Relaxed structures: C2/m BiSe2(10-1) on I4/mmm Pr2O2Te(101)

1 cell of BiSe2(10-1) on 2 of Pr2O2Te(101), with [010] along [010]; the film is strained by +1.1% and −2.0% in the plane and +0.7% along its normal. The learned potential PET-MAD placed the film on the substrate, for up to three pairs of terminations. DFT then relaxed up to 6 Å on each side of the interface, with the rest of the substrate held and the rest of the film rigid, and the same atoms of each slab alone.

The interface (16 Bi, 20 O, 20 Pr, 32 Se and 10 Te atoms), relaxed in r2SCAN+rVV10:
98
Lattice="4.0784 0 0 0 13.5953 0 0 0 56" pbc="T T F"
Pr 0 0.41 6.579
Pr 2.039 7.208 6.579
O 2.039 1.417 6.717
O 0 8.215 6.717
Te 0.001 4.768 7.647
Te 2.04 11.566 7.647
O 0.001 1.121 8.69
O 2.04 7.918 8.69
Pr 2.039 2.297 8.951
Pr 0 9.095 8.951
Pr 2.039 6.18 10.328
Pr 0 12.978 10.328
O 2.039 0.57 10.633
O 0 7.368 10.633
Te 0 3.67 11.629
Te 2.039 10.468 11.629
O 2.039 6.763 12.601
O 0 13.561 12.601
Pr 2.039 1.093 12.956
Pr 0 7.89 12.956
Pr 2.039 5.025 14.192
Pr 0 11.822 14.192
O 0 6.152 14.547
O 2.039 12.949 14.547
Te 0 2.447 15.519
Te 2.039 9.245 15.519
O 2.039 5.54 16.492
O 0 12.338 16.492
Pr 0 6.667 16.846
Pr 2.039 13.464 16.846
Pr 2.039 3.801 18.083
Pr 0 10.599 18.083
O 0 4.928 18.437
O 2.039 11.726 18.437
Te 0 1.224 19.41
Te 2.039 8.021 19.41
O 2.039 4.312 20.426
O 4.077 11.106 20.379
Pr 0 5.428 20.728
Pr 2.038 12.316 20.706
Pr 4.076 9.462 22.002
Pr 2.039 2.617 22.161
O 4.078 3.801 22.431
O 2.037 10.571 22.384
Te 4.077 13.586 23.125
Te 2.032 6.968 23.308
O 2.039 3.273 24.38
O 4.075 9.981 24.444
Pr 2.036 11.339 24.545
Pr 0 4.256 24.74
Bi 4.077 8.041 25.696
Se 4.07 12.419 26.681
Se 2.039 5.92 26.779
Se 4.07 2.447 27.467
Se 2.034 8.771 27.775
Bi 2.031 0.262 27.983
Se 2.029 10.806 29.151
Se 4.072 3.467 29.613
Bi 2.033 5.654 29.767
Se 4.069 13.506 30.302
Se 4.071 7.531 30.797
Bi 4.068 10.822 31.236
Bi 2.031 1.081 32.058
Se 2.028 4.654 32.428
Se 2.03 12.122 33.035
Bi 4.069 6.515 33.373
Se 2.024 8.708 33.496
Se 4.067 1.144 34.177
Se 4.072 3.295 35.119
Se 2.039 9.337 35.795
Bi 4.072 11.521 35.917
Se 2.031 5.916 36.26
Se 2.034 13.384 36.865
Bi 2.034 3.359 37.234
Bi 4.07 6.985 38.102
Se 4.067 10.558 38.472
Se 4.069 4.431 39.079
Bi 2.029 12.419 39.417
Se 4.063 1.017 39.54
Se 2.028 7.048 40.221
Se 2.033 9.199 41.163
Se 4.078 1.646 41.839
Bi 2.032 3.831 41.961
Se 4.07 11.82 42.304
Se 4.074 5.693 42.909
Bi 4.073 9.264 43.278
Bi 2.031 12.889 44.147
Se 2.026 2.883 44.51
Se 1.994 10.349 45.093
Bi 4.067 4.787 45.533
Se 2.041 6.953 45.639
Se 0.015 12.946 46.273
Se 3.64 1.541 47.141
Se 2.014 7.807 47.848
Bi 4.011 10.079 47.794
Se 2.253 4.211 48.401
Bi 1.65 1.828 49.021
Se 1.994 11.034 49.396

The strained slab of C2/m BiSe2(10-1) alone (16 Bi and 32 Se atoms), relaxed in r2SCAN+rVV10:
48
Lattice="4.0784 0 0 0 13.5953 0 0 0 38.4" pbc="T T F"
Se 4.056 13.266 7.398
Bi 4.045 8.004 7.801
Se 2.006 6.133 7.984
Bi 2.015 0.496 9.049
Se 4.059 2.737 9.017
Se 2.014 8.826 9.737
Se 2.026 11.025 10.618
Se 4.063 3.551 11.244
Bi 2.022 5.68 11.469
Se 4.062 0.076 11.821
Se 4.064 7.592 12.42
Bi 4.065 11.12 12.793
Bi 2.026 1.162 13.638
Se 2.022 4.735 14.008
Se 2.024 12.203 14.615
Bi 4.063 6.596 14.953
Se 2.018 8.789 15.075
Se 4.061 1.225 15.756
Se 4.066 3.376 16.699
Se 2.033 9.418 17.375
Bi 4.066 11.602 17.497
Se 2.025 5.997 17.84
Se 2.029 13.465 18.445
Bi 2.028 3.44 18.814
Bi 4.065 7.066 19.682
Se 4.061 10.639 20.052
Se 4.063 4.512 20.659
Bi 2.024 12.5 20.997
Se 4.058 1.098 21.12
Se 2.022 7.129 21.801
Se 2.027 9.28 22.743
Se 4.072 1.727 23.419
Bi 2.027 3.912 23.541
Se 4.064 11.901 23.884
Se 4.068 5.774 24.489
Bi 4.067 9.345 24.858
Bi 2.026 12.97 25.726
Se 2.02 2.964 26.09
Se 1.988 10.43 26.673
Bi 4.062 4.868 27.113
Se 2.036 7.034 27.219
Se 0.009 13.027 27.853
Se 3.634 1.622 28.721
Se 2.008 7.888 29.428
Bi 4.005 10.16 29.373
Se 2.248 4.292 29.98
Bi 1.644 1.909 30.601
Se 1.988 11.115 30.976
